Relaxed surfaces of MoMn (Pm-3m)

Miller indices refer to the conventional cell with roughly a = 3.0 Å. A slab's termination, or an adsorbate's site, needn't be the most stable one. Unless it was free, the lattice is the bulk crystal's, which may come from another functional.

A (110) slab (7 Mn and 7 Mo atoms, net moment 10.8 μB), relaxed in r2SCAN:
14
Lattice="3.0516 0 0 0 4.3157 0 0 0 27.527" pbc="T T F"
Mo 0 2.158 7.264
Mn 1.526 0 7.415
Mn 1.526 2.158 9.369
Mo 0 0 9.509
Mn 1.526 0 11.637
Mo 0 2.158 11.593
Mo 0 0 13.763
Mn 1.526 2.158 13.763
Mn 1.526 0 15.89
Mo 0 2.158 15.934
Mo 0 0 18.018
Mn 1.526 2.158 18.158
Mn 1.526 0 20.112
Mo 0 2.158 20.263

A (211) slab (9 Mn and 9 Mo atoms, net moment 22.5 μB), relaxed in r2SCAN:
18
Lattice="4.3157 0 0 0 5.2856 0 0 0 24.5466" pbc="T T F"
Mn 0 3.641 6.903
Mo 0 0.953 7.706
Mn 2.158 2.375 8.288
Mo 2.158 4.988 8.498
Mo 0 3.619 9.537
Mn 0 0.984 10.001
Mo 2.158 1.802 10.929
Mn 2.158 4.369 11.15
Mo 0 0 12.273
Mn 0 2.643 12.273
Mn 2.158 0.916 13.396
Mo 2.158 3.483 13.618
Mn 0 4.302 14.545
Mo 0 1.667 15.01
Mo 2.158 0.298 16.049
Mn 2.158 2.91 16.258
Mo 0 4.333 16.84
Mn 0 1.645 17.644

A (111) slab (7 Mn and 7 Mo atoms, net moment 12.4 μB), relaxed in r2SCAN with the first 6 atoms held:
14
Lattice="4.3157 0 0 2.1578 3.7375 0 0 0 26.0321" pbc="T T F"
Mo 2.158 1.246 10.814
Mn 4.316 2.492 11.695
Mo 0 0 12.576
Mn 2.158 1.246 13.457
Mo 4.316 2.492 14.337
Mn 0 0 15.218
Mo 0 0 7.609
Mn 2.158 1.246 8.308
Mo 4.316 2.492 8.896
Mn 0 0 10.023
Mo 2.158 1.246 16.061
Mn 4.316 2.492 17.037
Mo 0 0 17.83
Mn 2.158 1.246 18.628

A (210) slab (8 Mn and 8 Mo atoms, net moment 16.7 μB), relaxed in r2SCAN with the first 6 atoms held:
16
Lattice="3.0516 0 0 0 6.8237 0 0 0 24.8155" pbc="T T F"
Mn 1.526 3.412 10.702
Mo 0 5.459 11.384
Mn 1.526 0.682 12.067
Mo 0 2.729 12.749
Mn 1.526 4.777 13.431
Mo 0 0 14.114
Mo 0 6.237 7.481
Mn 1.526 1.79 7.81
Mo 0 4.224 8.511
Mn 1.526 6.22 9.543
Mo 0 1.405 9.911
Mn 1.526 2.048 14.845
Mo 0 4.117 15.514
Mn 1.526 6.176 16.131
Mo 0 1.358 16.868
Mn 1.526 3.445 17.512

A (221) slab (22 Mn and 22 Mo atoms, net moment 43.3 μB), relaxed in r2SCAN:
44
Lattice="6.8237 0 0 -2.7295 8.1884 0 0 0 25.7693" pbc="T T F"
Mn 0.706 2.628 7.8
Mn -0.638 6.41 7.794
Mo 3.834 7.985 7.771
Mo 2.639 0.824 8.261
Mo 1.74 5.175 8.392
Mn 3.5 3.26 8.78
Mn 1.7 7.56 8.901
Mo 5.5 1.669 9.268
Mo 3.951 5.996 9.288
Mn -0.689 4.28 9.663
Mn 0.846 0.315 9.902
Mo 1.366 2.752 10.3
Mo -0.08 6.768 10.345
Mn 3.381 1.144 10.851
Mn 1.955 5.174 10.941
Mo 4.113 3.654 11.269
Mo 2.746 7.712 11.254
Mn -0.652 2.084 11.862
Mn 4.766 6.111 11.932
Mo 1.352 0.437 12.389
Mo -0.038 4.547 12.398
Mn 2.047 2.957 12.885
Mn 0.682 7.051 12.885
Mo 4.132 1.366 13.372
Mo 2.742 5.477 13.38
Mn 3.423 7.991 13.837
Mn 4.746 3.83 13.907
Mo -0.019 2.259 14.5
Mo -1.381 6.39 14.516
Mn 2.139 0.74 14.828
Mn 0.713 4.769 14.918
Mo 1.444 7.335 15.424
Mo 2.729 3.162 15.469
Mn 3.248 5.599 15.867
Mn 4.783 1.634 16.107
Mo -1.406 4.244 16.502
Mo -2.586 8.106 16.481
Mn -0.336 6.542 16.868
Mn 0.594 2.654 16.989
Mo 2.355 0.738 17.377
Mo 1.456 5.09 17.508
Mn 3.388 3.285 17.969
Mo 4.355 6.117 17.998
Mn 2.003 7.692 17.975

A (310) slab (11 Mn and 11 Mo atoms, net moment 23 μB), relaxed in r2SCAN:
22
Lattice="3.0516 0 0 0 9.6501 0 0 0 24.2301" pbc="T T F"
Mn 1.526 8.742 7.243
Mo 0 3.405 7.509
Mn 1.526 5.731 8.106
Mo 0 1.165 8.225
Mo 0 7.755 9.094
Mn 1.526 2.929 9.507
Mo 0 4.822 10.137
Mn 1.526 9.63 10.163
Mn 1.526 6.81 11.035
Mo 0 1.877 11.233
Mn 1.526 3.86 12.115
Mo 0 8.685 12.115
Mo 0 5.844 12.997
Mn 1.526 0.91 13.195
Mo 0 2.898 14.093
Mn 1.526 7.74 14.067
Mn 1.526 4.791 14.723
Mo 0 9.615 15.137
Mo 0 6.555 16.005
Mn 1.526 1.989 16.124
Mo 0 4.315 16.721
Mn 1.526 8.628 16.987

A (100) slab (20 Mn and 20 Mo atoms, net moment 35.4 μB), relaxed in r2SCAN with the first 16 atoms held:
40
Lattice="4.3157 0 0 0 8.6313 0 0 0 28.3123" pbc="T T F"
Mn 2.158 0 11.867
Mn 0 2.158 11.867
Mn 2.158 4.316 11.867
Mn 0 6.473 11.867
Mo 0 0 13.393
Mo 2.158 2.158 13.393
Mo 0 4.316 13.393
Mo 2.158 6.473 13.393
Mn 2.158 0 14.919
Mn 0 2.158 14.919
Mn 2.158 4.316 14.919
Mn 0 6.473 14.919
Mo 0 0 16.445
Mo 2.158 2.158 16.445
Mo 0 4.316 16.445
Mo 2.158 6.473 16.445
Mo 0 0.301 7.295
Mo 2.158 1.857 7.295
Mo 0 4.588 7.589
Mo 2.158 6.201 7.589
Mn 2.158 3.991 8.72
Mn 0 6.798 8.72
Mn 2.158 0.049 8.903
Mn 0 2.109 8.903
Mo 0 4.437 10.166
Mo 2.158 6.352 10.166
Mo 2.158 2.186 10.359
Mo 0 8.603 10.359
Mn 2.158 0.002 17.975
Mn 0 2.156 17.975
Mn 2.158 4.313 17.973
Mn 0 6.476 17.973
Mo 0 0 19.541
Mo 2.158 2.158 19.541
Mo 0 4.317 19.534
Mo 2.158 6.472 19.534
Mn 0 2.159 21.055
Mn 2.158 4.315 21.054
Mn 0 6.474 21.054
Mn 2.158 8.63 21.055
